Relaxed structures from a DFT study of interstitial O near the interface of HfO2/SiO2 on Si(001)

They can include metastable forms and reference structures, such as a clean host or a free molecule. Learned potentials proposed many of the starting structures, and made any amorphous part.

A periodic cell (H4Hf33O131Si122, charge -1, net moment 1 μB), relaxed in r2SCAN:
290
Lattice="10.8885 0 0 0 10.8885 0 1.0762 -0.3654 37.9438" pbc="T T T"
O 2.832 2.756 0.108
O 8.297 8.135 0.156
Si 4.016 3.875 0.287
Si 9.444 9.287 0.259
Si 1.58 1.754 0.421
Si 1.988 7.071 0.385
Si 4.079 9.408 0.409
Si 7.186 6.994 0.492
Si 7.496 1.821 0.578
Si 9.16 3.598 0.604
Si 0.221 8.169 1.537
Si 2.807 0.074 1.606
Si 5.654 2.805 1.646
Si 8.47 0.041 1.707
Si 3.015 5.486 1.718
Si 5.613 8.219 1.727
Si 0.084 2.788 1.845
Si 8.287 5.409 1.789
Si 4.245 1.407 2.967
Si 9.759 6.822 2.99
Si 1.503 9.56 2.991
Si 7.009 9.602 3.031
Si 1.537 4.186 3.062
Si 4.322 6.836 3.123
Si 9.763 1.321 3.188
Si 6.898 4.135 3.151
Si 8.377 8.199 4.344
Si 5.603 0.057 4.362
Si 8.32 2.735 4.412
Si 2.901 2.768 4.356
Si 0.189 5.519 4.424
Si 2.884 8.22 4.364
Si 0.233 -0.025 4.479
Si 5.619 5.502 4.52
Si 4.252 9.578 5.74
Si 1.578 1.407 5.768
Si 6.95 1.398 5.757
Si 4.219 4.114 5.781
Si 9.7 4.122 5.75
Si 1.541 6.879 5.762
Si 7.029 6.881 5.781
Si 9.703 9.526 5.775
Si 8.325 0.029 7.074
Si 2.917 0.053 7.126
Si 5.605 2.763 7.101
Si 11.07 2.763 7.096
Si 2.878 5.503 7.104
Si 8.366 5.497 7.119
Si 5.625 8.227 7.104
Si 11.062 8.188 7.13
Si 9.674 1.399 8.431
Si 6.961 4.142 8.44
Si 4.274 1.419 8.488
Si 1.524 4.152 8.463
Si 4.254 6.85 8.459
Si 9.714 6.841 8.51
Si 1.53 9.565 8.46
Si 6.99 9.582 8.47
Si 11.008 0.013 9.774
Si 5.649 0.064 9.819
Si 2.914 2.822 9.798
Si 8.315 2.781 9.768
Si 5.612 5.489 9.814
Si 2.901 8.214 9.81
Si 8.33 8.209 9.833
Si 11.066 5.478 9.858
Si 1.506 1.413 11.02
Si 4.3 9.568 11.144
Si 6.973 1.465 11.178
Si 9.648 4.113 11.162
Si 4.27 4.163 11.229
Si 6.961 6.843 11.184
Si 1.542 6.866 11.198
Si 9.656 9.58 11.219
Si 2.894 0.105 12.337
Si 11.023 2.679 12.399
Si 8.303 5.48 12.542
Si 8.281 0.098 12.551
Si 5.628 2.787 12.598
Si 2.931 5.563 12.586
Si 5.632 8.21 12.562
Si 11.05 8.216 12.554
Si 1.496 4.067 13.68
Si 1.624 9.63 13.723
Si 4.178 1.386 13.831
Si 9.753 1.34 13.898
Si 9.719 6.801 13.906
Si 6.836 9.732 13.938
Si 6.986 4.132 14.001
Si 4.25 6.95 14.032
Si 2.561 2.538 15.035
Si 10.914 5.18 15.048
O 7.883 9.189 15.102
Si 4.981 10.517 15.145
Si 0.518 0.187 15.165
Si 8.706 2.978 15.165
Si 3.256 8.81 15.177
Si 5.858 5.784 15.294
O 1.508 1.418 15.613
Si 8.369 7.725 15.585
O 9.806 4.105 15.679
O 7.056 6.794 15.759
H 0.802 5.81 16.142
O 3.088 3.295 16.384
H 5.363 0.051 16.524
O 8.187 2.191 16.51
O 11.2 10.24 16.583
O 5.163 5.384 16.723
O 2.502 8.668 16.668
O 8.991 7.911 17.076
Si 1.305 9.357 17.536
Si 2.667 3.325 17.94
Si 7.915 2.684 18.02
O 6.551 3.554 17.959
O 1.141 3.89 18.11
Si 5.368 4.639 18.127
O 10.175 5.833 18.105
Si 9.908 7.41 18.295
O 11.304 8.221 18.278
O 9.299 3.393 18.533
O 2.776 1.846 18.565
O 3.889 4.167 18.628
Si 10.592 4.389 18.703
O 1.985 10.245 18.712
O 7.501 1.46 18.975
O 5.963 5.577 19.317
Si 2.129 0.743 19.53
O 9.107 7.66 19.714
O 0.641 1.302 19.919
O 6.748 10.03 20.01
Si 7.603 0.515 20.266
O 10.806 4.614 20.285
O 9.205 0.242 20.454
Si 6.417 5.168 20.819
O 2.991 0.559 20.885
Si 10.463 1.021 21.074
O 7.868 4.52 21.095
Si 9.248 7.95 21.297
Hf 6.046 8.767 21.327
O 5.317 4.134 21.456
O 6.415 6.63 21.544
O 7.141 1.176 21.663
O 3.283 5.736 21.687
O 10.379 8.951 21.673
O 10.064 2.38 21.945
Hf 9.747 4.426 21.863
O 4.189 8.206 21.905
O 7.89 8.521 22.096
O 2.878 3.122 22.182
Si 3.919 4.342 22.209
O 9.383 6.545 22.156
O 1.586 7.685 22.17
O 11.138 0.272 22.349
Si 3.048 7.166 22.39
O 5.453 10.24 22.592
Hf 3.174 1.02 22.795
O 11.318 4.786 23.18
Hf 0.743 9.223 23.163
O 2.64 9.936 23.307
Hf 7.606 6.601 23.367
Hf 6.617 0.826 23.545
O 4.934 1.925 23.587
O 1.632 1.8 23.771
O 6.493 4.974 23.847
O 3.87 4.571 23.87
Hf 10.474 1.521 23.977
O 8.443 1.956 24.037
O 8.884 4.833 23.994
O 3.376 7.183 24.066
O 5.909 7.585 24.073
Hf 4.479 9.171 24.144
Hf 1.876 3.811 24.204
O 11.495 7.81 24.686
O 10.666 10.581 24.75
Hf 10.454 6.017 24.752
O 8.752 7.432 24.815
O 6.249 10.13 24.912
Hf 7.529 3.579 25.042
Hf 5.063 5.896 25.01
O 3.745 0.32 25.083
O 11.026 3.048 25.284
O 1.403 5.463 25.492
O 6.604 1.65 25.561
Hf 4.564 2.175 25.731
O 2.745 2.996 25.93
O 5.611 3.988 25.96
Hf 2.184 7.299 26.035
O 3.74 8.756 26.047
O 6.721 6.254 26.346
O 3.783 6.003 26.53
O 8.625 9.755 26.541
O 9.816 5.981 26.63
Hf 6.845 -0.255 26.776
Hf 8.32 7.57 26.807
Hf 10.544 10.403 26.812
O 1.477 0.757 26.866
O 8.018 3.742 26.933
O 1.306 9.105 26.888
Hf 3.044 10.458 26.923
O 9.942 1.433 27.056
Hf 0.961 2.696 27.184
O 4.712 0.882 27.372
O 6.509 8.81 27.575
Hf 6.531 4.902 27.918
O 9.996 7.935 28.035
O 1.973 6.893 28.092
O 7.284 1.121 28.212
O 10.41 3.898 28.22
O 2.257 3.779 28.341
Hf 8.898 2.479 28.402
O 4.921 3.669 28.487
Hf 3.405 5.454 28.521
O 8.046 6.161 28.567
Hf 9.978 5.839 28.771
O 5.246 6.382 28.869
O 2.793 9.711 28.887
O 10.638 10.321 28.891
Hf 0.856 8.498 28.998
Hf 5.612 1.869 29.227
O 0.936 1.853 29.359
O 7.317 3.456 29.422
Hf 5.772 8.326 29.406
O 5.425 10.488 29.686
O 3.737 1.503 29.908
O 11.091 6.922 30.125
Hf 2.362 2.961 30.224
O 9.297 1.872 30.294
O 2.912 5.103 30.4
O 7.389 8.201 30.377
Hf 3.619 10.362 30.544
Hf 10.911 0.477 30.607
O 9.549 4.662 30.744
O 4.411 8.469 30.903
O 0.93 9.352 30.902
O 5.855 2.5 31.252
Hf 7.938 3.24 31.418
O 1.951 0.852 31.614
O 1.056 3.678 31.67
Si 7.718 8.391 31.949
Si 10.58 4.499 31.971
O 3.503 3.37 32.085
O 7.07 4.924 32.074
O 9.178 7.822 32.199
Hf 11.172 7.86 32.161
O 9.886 0.084 32.292
O 2.399 7.205 32.269
O 7.473 9.937 32.327
Si 4.835 2.591 32.528
Hf 2.519 5.177 32.485
O 7.808 1.691 32.627
O 11.241 5.807 32.635
O 3.208 9.831 32.711
O 6.502 7.58 32.759
Si 8.412 0.236 32.941
O 4.264 1.103 32.883
Si 2.747 0.469 33.009
O 4.722 5.937 32.95
Hf 4.056 7.946 32.978
O 9.743 3.593 33.064
Si 6.373 5.927 33.099
O 5.441 3.313 33.854
O 11.183 8.73 33.932
O 1.915 0.776 34.319
O 2.438 5.202 34.438
O 7.18 5.827 34.508
O 8.253 0.066 34.56
Si 9.967 3.44 34.736
O 3.407 7.616 34.822
O 11.495 2.883 35.052
O 8.765 2.514 35.244
O 9.244 7.47 35.224
O 3.473 2.541 35.308
O 9.627 4.919 35.274
Si 1.942 1.959 35.447
Si 5.1 2.8 35.389
Si 10.736 8.149 35.368
O 6.181 1.567 35.52
Si 8.474 6.064 35.481
Si 2.428 6.458 35.46
Si 7.795 1.244 35.574
O 11.805 6.984 35.712
O 5.425 3.818 36.614
O 10.793 9.235 36.596
O 1.845 1.276 36.906
O 2.843 5.899 36.921
O 7.847 6.005 36.971
O 8.143 0.795 37.069
H 5.798 9.615 37.137
H 10.711 3.646 37.208
O 4.072 7.908 37.862

A periodic cell (H4Hf33O131Si122), relaxed in r2SCAN:
290
Lattice="10.8885 0 0 0 10.8885 0 1.0762 -0.3654 37.9438" pbc="T T T"
O 2.861 2.738 0.127
O 8.324 8.121 0.18
Si 9.47 9.275 0.243
Si 4.041 3.862 0.269
Si 1.598 1.742 0.403
Si 2.012 7.055 0.358
Si 4.111 9.395 0.398
Si 7.519 1.806 0.55
Si 7.207 6.979 0.479
Si 9.19 3.588 0.585
Si 0.251 8.156 1.523
Si 2.834 0.06 1.596
Si 5.683 2.79 1.635
Si 8.495 0.029 1.695
Si 3.039 5.472 1.703
Si 5.641 8.206 1.726
Si 0.109 2.776 1.838
Si 8.317 5.393 1.779
Si 4.279 1.387 2.958
Si 9.794 6.803 2.979
Si 1.538 9.539 2.982
Si 7.045 9.584 3.028
Si 6.935 4.113 3.142
Si 1.57 4.169 3.054
Si 4.352 6.814 3.112
Si 9.792 1.305 3.178
Si 5.639 0.039 4.365
Si 2.937 2.749 4.36
Si 8.357 2.716 4.426
Si 0.224 5.501 4.425
Si 2.921 8.199 4.371
Si 8.413 8.176 4.351
Si 0.266 -0.042 4.478
Si 5.655 5.478 4.519
Si 4.298 9.553 5.745
Si 1.617 1.382 5.774
Si 6.986 1.376 5.769
Si 4.258 4.093 5.788
Si 9.743 4.102 5.76
Si 7.068 6.847 5.79
Si 1.577 6.856 5.77
Si 9.743 9.508 5.78
Si 2.968 0.031 7.143
Si 8.364 0.004 7.096
Si 0.223 2.739 7.118
Si 5.644 2.747 7.128
Si 2.918 5.483 7.125
Si 5.67 8.201 7.124
Si 8.403 5.46 7.15
Si 0.215 8.171 7.151
Si 4.324 1.395 8.516
Si 9.718 1.369 8.455
Si 1.57 4.125 8.483
Si 7.006 4.101 8.491
Si 4.305 6.82 8.484
Si 9.753 6.818 8.527
Si 1.592 9.539 8.48
Si 7.031 9.558 8.495
Si 11.073 -0.009 9.794
Si 8.349 2.713 9.836
Si 2.964 2.799 9.835
Si 5.699 0.038 9.864
Si 5.66 5.468 9.866
Si 11.107 5.454 9.877
Si 2.967 8.193 9.851
Si 8.372 8.187 9.868
Si 1.558 1.391 11.055
Si 9.682 4.091 11.176
Si 1.604 6.827 11.211
Si 6.993 6.846 11.24
Si 9.741 9.539 11.228
Si 4.358 9.557 11.203
Si 7.037 1.364 11.284
Si 4.33 4.12 11.277
Si 2.937 0.086 12.394
Si 11.067 2.674 12.419
Si 2.985 5.54 12.619
Si 8.337 5.454 12.565
Si 11.116 8.171 12.563
Si 8.395 -0.024 12.654
Si 5.684 2.733 12.664
Si 5.7 8.241 12.664
Si 1.528 4.062 13.698
Si 1.639 9.611 13.754
Si 4.208 1.36 13.902
Si 9.798 1.351 13.921
Si 9.775 6.768 13.905
Si 7.01 4.13 14.039
Si 4.266 6.967 14.068
Si 7.207 9.437 14.145
Si 2.583 2.545 15.06
Si 10.955 5.167 15.078
Si 0.539 0.193 15.181
Si 8.727 2.976 15.195
Si 5.859 5.792 15.318
Si 3.212 8.776 15.263
O 6.354 10.231 15.309
Si 8.332 7.784 15.445
Si 4.766 10.614 15.498
O 1.561 1.392 15.628
O 9.849 4.085 15.691
O 7.087 6.773 15.761
H 0.846 5.811 16.158
O 3.049 3.341 16.4
O 8.187 2.191 16.523
O 11.17 10.258 16.582
O 5.118 5.438 16.725
O 2.388 8.583 16.703
H 4.595 0.258 16.877
O 8.95 8.074 16.944
Si 1.24 9.364 17.564
O 6.482 3.57 17.876
Si 7.859 2.725 18.014
Si 2.594 3.39 17.953
O 10.048 5.915 18.008
O 1.069 3.98 18.083
Si 5.317 4.664 18.121
Si 9.778 7.499 18.222
O 11.187 8.283 18.308
O 9.224 3.475 18.514
O 2.686 1.909 18.571
O 3.831 4.22 18.628
Si 10.506 4.493 18.659
O 1.968 10.275 18.686
O 7.429 1.523 18.98
O 5.946 5.582 19.299
Si 2.07 0.772 19.523
O 8.963 7.725 19.639
O 0.569 1.292 19.891
O 6.663 10.079 19.985
O 10.729 4.742 20.231
Si 7.528 0.554 20.256
O 9.127 0.27 20.425
Si 6.382 5.194 20.812
O 2.933 0.589 20.873
Si 10.387 1.041 21.051
O 7.825 4.534 21.082
Si 9.181 7.992 21.229
Hf 5.992 8.808 21.314
O 5.278 4.16 21.439
O 6.377 6.666 21.516
O 10.356 8.954 21.578
O 7.08 1.211 21.654
O 3.246 5.761 21.663
Hf 9.71 4.468 21.833
O 10.025 2.422 21.9
O 4.141 8.235 21.882
O 9.313 6.585 22.087
O 1.542 7.701 22.145
O 7.847 8.578 22.064
O 2.844 3.146 22.168
Si 3.882 4.369 22.193
O 11.035 0.283 22.331
Si 3.006 7.189 22.368
O 5.383 10.284 22.577
Hf 3.143 1.038 22.787
O 11.284 4.819 23.148
Hf 0.683 9.236 23.117
Hf 7.573 6.642 23.34
O 2.575 9.959 23.285
Hf 6.572 0.853 23.538
O 4.897 1.963 23.583
O 1.582 1.816 23.731
O 6.461 5.012 23.821
O 3.832 4.604 23.851
Hf 10.427 1.542 23.955
O 8.402 1.987 24.008
O 8.852 4.869 23.955
O 3.336 7.211 24.044
O 5.87 7.62 24.044
Hf 4.429 9.198 24.125
Hf 1.837 3.83 24.173
Hf 10.421 6.037 24.734
O 11.454 7.832 24.655
O 10.626 10.604 24.73
O 8.723 7.458 24.791
O 6.212 10.15 24.892
Hf 7.495 3.61 25.013
Hf 5.03 5.926 24.985
O 3.708 0.339 25.054
O 10.992 3.074 25.257
O 6.573 1.674 25.547
O 1.371 5.483 25.467
Hf 4.533 2.202 25.719
O 2.708 3.013 25.898
O 5.578 4.014 25.931
Hf 2.147 7.32 26.007
O 3.706 8.776 26.028
O 6.692 6.274 26.323
O 3.75 6.027 26.507
O 8.594 9.774 26.522
O 9.782 5.998 26.609
Hf 6.81 -0.241 26.757
O 1.446 0.778 26.846
Hf 8.289 7.59 26.785
Hf 10.513 10.424 26.786
O 7.987 3.76 26.906
O 1.271 9.122 26.865
Hf 3.011 10.477 26.901
O 9.915 1.456 27.032
Hf 0.93 2.718 27.156
O 4.681 0.893 27.35
O 6.485 8.819 27.555
Hf 6.501 4.918 27.892
O 9.964 7.949 28.019
O 1.935 6.906 28.068
O 7.257 1.135 28.191
O 10.381 3.916 28.201
O 2.232 3.794 28.317
Hf 8.867 2.497 28.376
O 4.895 3.672 28.455
Hf 3.37 5.475 28.491
O 8.014 6.175 28.549
Hf 9.947 5.857 28.749
O 5.215 6.392 28.846
O 2.763 9.723 28.862
O 10.611 10.337 28.87
Hf 0.826 8.515 28.973
Hf 5.588 1.882 29.203
O 0.916 1.87 29.345
O 7.29 3.473 29.402
Hf 5.755 8.333 29.387
O 5.398 10.489 29.658
O 3.718 1.51 29.895
O 11.061 6.94 30.11
Hf 2.347 2.974 30.198
O 9.269 1.883 30.271
O 2.894 5.117 30.378
O 7.371 8.21 30.365
Hf 3.593 10.366 30.517
Hf 10.89 0.493 30.581
O 9.529 4.669 30.737
O 4.393 8.475 30.886
O 0.916 9.365 30.88
O 5.843 2.503 31.235
Hf 7.919 3.248 31.392
O 1.934 0.862 31.602
O 1.046 3.691 31.652
Si 7.702 8.408 31.934
Si 10.568 4.508 31.955
O 3.495 3.385 32.066
O 7.063 4.931 32.071
Hf 11.157 7.871 32.133
O 9.164 7.847 32.195
O 9.873 0.094 32.273
O 2.386 7.215 32.254
O 7.453 9.955 32.309
Si 4.822 2.6 32.509
Hf 2.506 5.188 32.457
O 7.801 1.711 32.625
O 11.227 5.819 32.618
O 3.198 9.841 32.695
O 6.493 7.593 32.752
Si 8.4 0.25 32.917
O 4.249 1.119 32.882
O 4.715 5.947 32.941
Si 2.735 0.478 32.99
Hf 4.047 7.957 32.953
O 9.749 3.597 33.06
Si 6.366 5.941 33.088
O 5.434 3.317 33.84
O 11.189 8.723 33.922
O 1.914 0.781 34.312
O 2.427 5.203 34.419
O 8.254 0.069 34.541
O 7.177 5.838 34.501
Si 9.972 3.444 34.721
O 3.405 7.623 34.811
O 11.498 2.888 35.061
O 9.248 7.471 35.233
O 3.477 2.544 35.321
O 8.777 2.516 35.25
O 9.629 4.918 35.275
Si 1.946 1.962 35.435
Si 5.105 2.801 35.368
Si 2.432 6.459 35.435
Si 10.746 8.143 35.353
O 6.189 1.572 35.518
Si 8.476 6.065 35.464
Si 7.802 1.246 35.552
O 11.812 6.985 35.726
O 5.435 3.812 36.607
O 10.8 9.231 36.59
O 1.856 1.276 36.901
O 2.864 5.894 36.899
O 7.857 6.001 36.966
O 8.152 0.786 37.052
H 5.836 9.602 37.132
H 10.754 3.648 37.202
O 4.106 7.893 37.865

A periodic cell (H4Hf33O131Si122), relaxed in r2SCAN:
290
Lattice="10.8885 0 0 0 10.8885 0 1.0762 -0.3654 37.9438" pbc="T T T"
O 2.837 2.768 0.126
O 8.298 8.15 0.171
Si 9.451 9.296 0.235
Si 4.024 3.884 0.264
Si 1.582 1.762 0.404
Si 1.995 7.073 0.359
Si 4.085 9.416 0.378
Si 7.503 1.824 0.548
Si 7.189 6.999 0.47
Si 9.172 3.607 0.573
Si 0.23 8.177 1.512
Si 2.816 0.081 1.582
Si 5.665 2.813 1.625
Si 8.479 0.051 1.691
Si 3.025 5.496 1.701
Si 5.617 8.23 1.705
Si 0.088 2.8 1.828
Si 8.301 5.415 1.764
Si 4.255 1.414 2.94
Si 1.545 4.197 3.041
Si 9.771 6.828 2.961
Si 1.513 9.567 2.965
Si 7.014 9.61 3.01
Si 6.914 4.142 3.127
Si 4.332 6.847 3.103
Si 9.77 1.334 3.17
Si 5.608 0.068 4.347
Si 2.912 2.775 4.338
Si 8.387 8.201 4.323
Si 8.331 2.747 4.411
Si 0.198 5.53 4.408
Si 2.895 8.232 4.354
Si 0.243 -0.014 4.461
Si 5.637 5.51 4.503
Si 6.952 1.408 5.744
Si 9.714 4.137 5.743
Si 1.546 6.891 5.747
Si 9.709 9.534 5.749
Si 4.261 9.592 5.73
Si 1.589 1.415 5.753
Si 4.233 4.124 5.757
Si 7.05 6.883 5.771
Si 8.329 0.03 7.059
Si 2.926 0.068 7.133
Si 5.611 2.779 7.103
Si 11.082 2.77 7.092
Si 2.894 5.516 7.087
Si 8.378 5.497 7.136
Si 5.649 8.245 7.091
Si 11.065 8.204 7.123
Si 9.677 1.395 8.409
Si 1.548 4.16 8.444
Si 4.284 6.861 8.428
Si 4.288 1.436 8.497
Si 6.968 4.138 8.463
Si 9.726 6.86 8.513
Si 1.527 9.58 8.46
Si 6.996 9.604 8.474
Si 10.993 0.027 9.785
Si 5.665 0.089 9.848
Si 8.312 2.731 9.784
Si 2.931 2.845 9.812
Si 5.621 5.516 9.825
Si 11.1 5.491 9.841
Si 2.939 8.23 9.778
Si 8.331 8.23 9.842
Si 1.505 1.433 11.007
Si 9.672 4.095 11.095
Si 4.302 9.588 11.144
Si 4.293 4.188 11.248
Si 1.625 6.864 11.156
Si 6.958 6.879 11.201
Si 9.643 9.592 11.242
Si 6.993 1.433 11.275
Si 2.885 0.13 12.327
Si 11.029 2.71 12.387
Si 8.333 5.452 12.459
Si 11.126 8.219 12.452
Si 5.659 2.846 12.646
Si 2.978 5.596 12.629
Si 5.618 8.254 12.598
Si 8.261 0.02 12.704
Si 1.482 4.121 13.669
Si 9.825 6.746 13.71
Si 1.592 9.661 13.699
Si 4.118 1.483 13.791
Si 9.736 1.405 13.884
Si 7.022 4.245 14.037
Si 4.284 7.008 14.105
Si 6.656 9.763 14.118
O 8.895 7.704 14.661
Si 2.53 2.603 15.018
Si 0.483 0.256 15.122
Si 10.923 5.226 15.052
Si 8.709 3.035 15.183
Si 3.161 8.853 15.214
Si 4.785 10.658 15.176
Si 6.039 6.001 15.372
O 1.505 1.454 15.58
O 7.126 9.135 15.595
O 9.813 4.158 15.687
Si 7.768 7.662 15.822
H 0.788 5.893 16.138
O 3.085 3.34 16.359
H 5.203 0.196 16.54
O 8.207 2.21 16.504
O 11.082 10.334 16.521
O 2.321 8.682 16.652
O 5.338 5.552 16.797
O 8.479 7.609 17.278
Si 1.111 9.399 17.497
Si 2.685 3.341 17.927
O 6.593 3.581 17.945
Si 7.938 2.682 18.03
O 1.168 3.928 18.114
Si 5.428 4.679 18.144
O 10.165 5.826 18.121
O 10.976 8.306 18.117
Si 9.688 7.351 18.323
O 2.756 1.842 18.519
O 9.332 3.372 18.536
O 3.936 4.176 18.572
Si 10.608 4.389 18.725
O 1.805 10.259 18.686
O 7.498 1.453 18.964
O 5.991 5.577 19.367
Si 2.074 0.756 19.497
O 9.027 7.593 19.799
O 0.625 1.379 19.92
O 6.771 10.011 20.015
Si 7.608 0.509 20.263
O 10.812 4.614 20.302
O 9.213 0.256 20.445
O 2.959 0.539 20.832
Si 6.433 5.155 20.867
Si 10.461 1.04 21.078
O 7.884 4.503 21.115
Hf 6.059 8.752 21.341
Si 9.232 7.937 21.361
O 5.324 4.118 21.474
O 6.438 6.618 21.587
O 7.137 1.172 21.653
O 3.286 5.721 21.686
O 10.375 8.946 21.664
Hf 9.756 4.427 21.889
O 4.202 8.184 21.898
O 10.058 2.383 21.967
O 2.877 3.106 22.153
Si 3.915 4.324 22.209
O 9.392 6.542 22.226
O 1.594 7.682 22.152
O 7.886 8.523 22.162
O 11.15 0.271 22.332
Si 3.052 7.154 22.386
O 5.45 10.226 22.585
Hf 3.161 1.009 22.75
O 11.325 4.785 23.191
Hf 0.75 9.215 23.153
O 2.646 9.931 23.285
Hf 7.598 6.595 23.421
Hf 6.613 0.812 23.538
O 4.918 1.896 23.572
O 1.641 1.789 23.765
O 3.863 4.545 23.87
O 6.488 4.953 23.856
Hf 10.476 1.507 23.982
O 8.443 1.932 24.043
O 8.884 4.816 24.021
O 3.372 7.168 24.062
O 5.898 7.572 24.103
Hf 1.873 3.798 24.213
Hf 4.474 9.166 24.151
O 11.504 7.801 24.675
O 10.674 10.563 24.741
Hf 10.453 6.013 24.76
O 8.761 7.434 24.844
O 6.251 10.116 24.904
Hf 7.524 3.558 25.049
Hf 5.052 5.873 25.016
O 3.743 0.291 25.089
O 11.028 3.029 25.283
O 1.399 5.448 25.502
O 6.591 1.635 25.552
Hf 4.552 2.155 25.715
O 2.739 2.983 25.937
O 5.601 3.966 25.969
Hf 2.18 7.286 26.036
O 3.735 8.739 26.049
O 6.723 6.233 26.345
O 3.777 5.988 26.535
O 8.623 9.746 26.544
O 9.822 5.97 26.641
Hf 8.316 7.561 26.825
Hf 10.543 10.391 26.807
Hf 6.844 10.62 26.769
O 1.474 0.743 26.867
O 8.013 3.725 26.938
O 1.3 9.089 26.888
Hf 3.04 10.444 26.924
O 9.939 1.421 27.049
Hf 0.959 2.683 27.187
O 4.702 0.88 27.372
O 6.507 8.796 27.571
Hf 6.527 4.889 27.921
O 9.988 7.924 28.047
O 1.968 6.88 28.094
O 7.277 1.107 28.206
O 10.405 3.88 28.223
O 2.25 3.77 28.345
Hf 8.894 2.461 28.397
O 4.913 3.666 28.502
Hf 3.402 5.443 28.523
O 8.043 6.144 28.574
Hf 9.976 5.822 28.771
O 5.242 6.374 28.868
O 2.788 9.694 28.887
O 10.637 10.31 28.887
Hf 0.853 8.485 28.994
Hf 5.604 1.858 29.216
O 0.935 1.839 29.36
O 7.312 3.438 29.42
Hf 5.769 8.316 29.402
O 5.417 10.471 29.678
O 3.735 1.488 29.913
O 11.089 6.909 30.13
Hf 2.361 2.947 30.221
O 9.291 1.855 30.294
O 2.908 5.094 30.404
O 7.39 8.194 30.372
Hf 3.613 10.348 30.539
Hf 10.907 0.464 30.601
O 9.544 4.646 30.744
O 4.41 8.455 30.905
O 0.93 9.34 30.899
O 5.855 2.48 31.249
Hf 7.933 3.223 31.408
O 1.949 0.839 31.616
O 1.054 3.665 31.67
Si 7.715 8.382 31.944
Si 10.578 4.486 31.966
O 3.501 3.358 32.086
O 7.068 4.909 32.071
Hf 11.168 7.845 32.145
O 9.174 7.815 32.204
O 9.884 0.069 32.291
O 2.396 7.192 32.269
O 7.466 9.927 32.326
Si 4.834 2.578 32.52
Hf 2.515 5.165 32.476
O 7.808 1.684 32.637
O 11.236 5.793 32.636
O 3.21 9.819 32.713
O 6.5 7.568 32.753
Si 8.41 0.225 32.933
O 4.263 1.095 32.897
Si 2.747 0.457 33.006
O 4.72 5.923 32.952
Hf 4.057 7.934 32.966
O 9.744 3.581 33.064
Si 6.371 5.916 33.089
O 5.444 3.304 33.846
O 11.196 8.715 33.924
O 1.918 0.767 34.321
O 2.428 5.19 34.437
O 7.183 5.818 34.501
O 8.254 0.054 34.557
Si 9.968 3.433 34.726
O 3.41 7.609 34.822
O 11.495 2.878 35.056
O 9.251 7.464 35.228
O 3.476 2.537 35.319
O 8.771 2.508 35.255
O 9.63 4.91 35.277
Si 1.944 1.956 35.434
Si 5.103 2.796 35.373
Si 2.43 6.451 35.446
Si 10.745 8.141 35.354
O 6.183 1.565 35.528
Si 8.479 6.058 35.463
Si 7.796 1.237 35.557
O 11.812 6.985 35.734
O 5.427 3.819 36.601
O 10.791 9.239 36.581
O 1.845 1.28 36.903
O 2.854 5.889 36.912
O 7.851 6.006 36.96
O 8.143 0.783 37.059
H 5.805 9.621 37.108
H 10.74 3.661 37.189
O 4.078 7.915 37.852
